Relaxed surfaces of ZnSbAsO6 (P42nm)

Miller indices refer to the conventional cell with roughly a = 4.6 Å, c = 8.9 Å. A slab's termination, or an adsorbate's site, needn't be the most stable one. Unless it was free, the lattice is the bulk crystal's, which may come from another functional.

A (100) slab (6 As, 36 O, 6 Sb and 6 Zn atoms), relaxed in r2SCAN+rVV10:
54
Lattice="4.555 0 0 0 8.9491 0 0 0 27.6038" pbc="T T F"
O 0.5 1.586 6.962
O 0.616 7.122 7.033
O 0.901 4.531 7.278
Zn 0.142 8.855 7.848
Sb 0.061 2.964 8.144
As 0.187 5.944 8.155
O 3.591 4.607 8.777
O 3.599 7.33 8.868
O 3.411 1.589 8.96
O 1.377 0.101 9.545
O 1.291 6.009 9.516
O 1.329 2.9 9.611
As 2.279 1.519 10.368
Zn 2.375 4.493 10.428
Sb 2.338 7.488 10.362
O 3.172 0.136 11.186
O 3.227 2.871 11.217
O 3.339 6.044 11.307
O 1.042 1.551 11.742
O 0.914 4.587 11.845
O 0.962 7.357 11.813
Zn 0.043 0.018 12.654
Sb 0.04 2.99 12.665
As 0.054 6.003 12.659
O 3.731 4.594 13.477
O 3.701 7.356 13.503
O 3.602 1.558 13.602
O 1.325 6.033 14.002
O 1.453 0.12 14.127
O 1.423 2.882 14.101
As 2.331 1.529 14.945
Zn 2.32 4.493 14.95
Sb 2.318 7.465 14.938
O 3.192 0.113 15.759
O 3.239 2.882 15.791
O 3.319 6.026 15.862
O 1.062 1.57 16.297
O 0.894 4.61 16.418
O 0.95 7.346 16.386
Zn 0.098 0.018 17.176
Sb 0.061 3.013 17.241
As 0.002 5.994 17.236
O 3.607 7.374 17.992
O 3.569 1.534 18.088
O 3.655 4.575 18.058
O 1.134 6.064 18.644
O 1.322 2.855 18.736
O 1.314 0.133 18.827
As 2.464 1.469 19.449
Sb 2.339 7.439 19.46
Zn 2.42 4.38 19.755
O 3.179 0.057 20.326
O 2.893 2.647 20.57
O 2.778 6.06 20.642

A (110) slab (8 As, 48 O, 8 Sb and 8 Zn atoms), relaxed in r2SCAN+rVV10:
72
Lattice="6.4417 0 0 0 8.9491 0 0 0 26.6809" pbc="T T F"
O 0 6.094 7.026
O 0 2.733 7.093
O 0 0.084 7.171
Zn 0 4.434 7.895
As 0 1.503 8.265
O 1.958 1.544 8.323
O 4.484 1.544 8.323
Sb 0 7.423 8.332
O 2.039 4.597 8.444
O 4.403 4.597 8.444
O 2.051 7.285 8.404
O 4.391 7.285 8.404
Zn 3.221 8.934 8.581
Sb 3.221 2.985 8.675
As 3.221 5.989 8.759
O 0 0.099 9.563
O 0 2.847 9.628
O 0 6.064 9.844
O 3.221 6.003 10.48
O 3.221 0.094 10.595
O 3.221 2.907 10.584
Zn 0 0.018 11.562
Sb 0 2.981 11.587
As 0 5.997 11.618
O 1.383 1.547 11.702
O 5.058 1.547 11.702
O 1.198 4.58 11.692
O 5.244 4.58 11.692
O 1.25 7.367 11.725
O 5.192 7.367 11.725
As 3.221 1.51 11.821
Sb 3.221 7.484 11.85
Zn 3.221 4.475 11.953
O 3.221 0.13 13.011
O 3.221 2.842 13.057
O 3.221 6.036 13.171
O 0 6.036 13.51
O 0 2.842 13.624
O 0 0.13 13.67
Zn 0 4.475 14.728
Sb 0 7.484 14.831
As 0 1.51 14.86
O 1.838 1.547 14.979
O 4.604 1.547 14.979
O 2.023 4.58 14.989
O 4.419 4.58 14.989
O 1.971 7.367 14.956
O 4.471 7.367 14.956
Zn 3.221 0.018 15.119
Sb 3.221 2.981 15.093
As 3.221 5.997 15.063
O 0 0.094 16.086
O 0 2.907 16.097
O 0 6.003 16.201
O 3.221 6.064 16.837
O 3.221 0.099 17.118
O 3.221 2.847 17.052
As 0 5.989 17.922
Sb 0 2.985 18.006
Zn 0 8.934 18.1
O 1.182 4.597 18.237
O 5.26 4.597 18.237
O 1.17 7.285 18.277
O 5.272 7.285 18.277
Sb 3.221 7.423 18.349
O 1.263 1.544 18.358
As 3.221 1.503 18.416
O 5.178 1.544 18.358
Zn 3.221 4.434 18.786
O 3.221 0.084 19.51
O 3.221 2.733 19.588
O 3.221 6.094 19.655

A (103) slab (10 As, 60 O, 10 Sb and 10 Zn atoms), relaxed in r2SCAN+rVV10 with the first 30 atoms held:
90
Lattice="4.555 0 0 0 16.3345 0 0 0 26.0005" pbc="T T F"
O 1.404 5.297 11.174
O 0.873 13.465 11.174
O 0.968 2.748 11.266
O 1.309 10.915 11.266
O 0.843 8.115 11.374
O 1.434 16.282 11.374
O 3.151 3.836 12.131
O 3.682 12.003 12.131
O 3.587 1.128 12.326
O 3.712 6.704 12.298
O 3.246 9.296 12.326
O 3.121 14.871 12.298
As 2.277 0.014 13.014
Sb 0 2.722 12.992
Zn 2.277 5.452 13.005
As 0 8.181 13.014
Sb 2.277 10.889 12.992
Zn 0 13.62 13.005
O 1.404 1.487 13.67
O 0.873 9.654 13.67
O 1.309 7.105 13.761
O 0.968 15.272 13.761
O 0.843 4.304 13.869
O 1.434 12.471 13.869
O 3.151 0.026 14.627
O 3.682 8.193 14.627
O 3.712 2.893 14.793
O 3.246 5.485 14.822
O 3.121 11.061 14.793
O 3.587 13.652 14.822
O 2.438 3.405 6.628
O 4.394 11.572 6.628
O 2.569 6.647 6.866
O 4.263 14.814 6.866
O 3.347 0.732 7.262
O 3.486 8.899 7.262
Zn 1.879 5.032 7.546
Zn 0.398 13.199 7.546
Sb 2.37 2.188 8.038
Sb 4.463 10.356 8.038
As 2.356 7.768 8.094
As 4.477 15.935 8.094
O 0.893 1.03 8.575
O 1.384 9.197 8.575
O 0.99 6.638 8.757
O 1.287 14.805 8.757
O 1.361 3.739 8.973
O 0.916 11.907 8.973
O 3.209 7.755 9.632
O 3.623 15.922 9.632
O 3.486 5.001 9.749
O 3.347 13.168 9.749
O 3.189 2.382 9.806
O 3.644 10.549 9.806
As 2.284 3.854 10.529
Sb 0.001 6.483 10.462
As 4.548 12.021 10.529
Sb 2.276 14.65 10.462
Zn 0.04 1.111 10.562
Zn 2.238 9.278 10.562
Zn 2.309 1.653 15.451
As 4.552 4.429 15.535
Sb 2.267 7.051 15.5
Zn 4.523 9.82 15.451
As 2.281 12.596 15.535
Sb 0.01 15.219 15.5
O 1.314 3.271 16.179
O 0.926 5.812 16.225
O 0.963 11.438 16.179
O 1.351 13.98 16.225
O 0.885 0.525 16.38
O 1.393 8.692 16.38
O 3.719 4.326 17.132
O 3.114 12.493 17.132
O 3.17 7.274 17.218
O 3.662 15.442 17.218
O 3.115 1.592 17.52
O 3.717 9.759 17.52
As 0.05 0.755 17.935
Sb 2.206 3.322 17.886
As 2.228 8.923 17.935
Sb 0.071 11.489 17.886
O 0.803 2.182 18.631
O 1.474 10.349 18.631
Zn 2.53 6.227 18.725
Zn 4.302 14.394 18.725
O 2.087 4.545 19.293
O 2 7.965 19.304
O 0.191 12.712 19.293
O 0.278 16.132 19.304

A (100) slab (10 As, 60 O, 10 Sb and 10 Zn atoms), relaxed in r2SCAN+rVV10 with the first 36 atoms held:
90
Lattice="4.555 0 0 0 8.9491 0 0 0 36.7137" pbc="T T F"
O 1.309 6.018 13.972
O 1.434 0.1 14.097
O 1.404 2.864 14.067
As 2.277 1.509 14.941
Zn 2.277 4.481 14.941
Sb 2.277 7.449 14.941
O 3.121 0.1 15.784
O 3.151 2.864 15.814
O 3.246 6.018 15.909
O 0.968 1.544 16.25
O 0.873 7.338 16.345
O 0.843 4.575 16.375
Zn 0 0.006 17.218
Sb 0 2.974 17.218
As 0 5.983 17.218
O 3.712 4.575 18.061
O 3.682 7.338 18.091
O 3.587 1.544 18.186
O 1.309 6.018 18.527
O 1.404 2.864 18.622
O 1.434 0.1 18.652
As 2.277 1.509 19.496
Zn 2.277 4.481 19.496
Sb 2.277 7.449 19.496
O 3.121 0.1 20.339
O 3.151 2.864 20.369
O 3.246 6.018 20.464
O 0.968 1.544 20.805
O 0.843 4.575 20.93
O 0.873 7.338 20.9
Zn 0 0.006 21.773
Sb 0 2.974 21.773
As 0 5.983 21.773
O 3.712 4.575 22.616
O 3.682 7.338 22.646
O 3.587 1.544 22.741
O 0.449 1.571 6.959
O 0.566 7.105 7.03
O 0.852 4.514 7.273
Zn 0.096 8.839 7.846
Sb 0.016 2.948 8.144
As 0.143 5.927 8.154
O 3.55 4.591 8.782
O 3.561 7.313 8.874
O 3.376 1.571 8.971
O 1.338 0.084 9.538
O 1.253 5.992 9.508
O 1.292 2.885 9.604
As 2.232 1.502 10.368
Zn 2.332 4.477 10.43
Sb 2.292 7.472 10.362
O 3.118 0.119 11.195
O 3.171 2.855 11.23
O 3.28 6.029 11.322
O 0.982 1.533 11.727
O 0.857 4.571 11.831
O 0.903 7.343 11.798
Zn 4.55 0.001 12.655
Sb 4.551 2.973 12.664
As 0.013 5.988 12.657
O 3.704 4.579 13.493
O 3.678 7.338 13.524
O 3.583 1.542 13.627
O 1.305 6.016 23.087
O 1.427 0.104 23.221
O 1.401 2.864 23.189
As 2.291 1.513 24.057
Zn 2.273 4.476 24.059
Sb 2.273 7.447 24.05
O 3.135 0.096 24.883
O 3.181 2.868 24.916
O 3.26 6.007 24.986
O 1.003 1.555 25.391
O 0.841 4.594 25.519
O 0.893 7.329 25.483
Zn 0.054 0.002 26.284
As 4.509 5.976 26.345
Sb 0.015 2.997 26.352
O 3.57 7.359 27.11
O 3.531 1.517 27.205
O 3.616 4.559 27.176
O 1.098 6.046 27.743
O 1.283 2.839 27.84
O 1.273 0.116 27.932
As 2.421 1.452 28.56
Sb 2.294 7.422 28.57
Zn 2.374 4.364 28.868
O 3.129 0.04 29.441
O 2.844 2.63 29.683
O 2.726 6.045 29.755
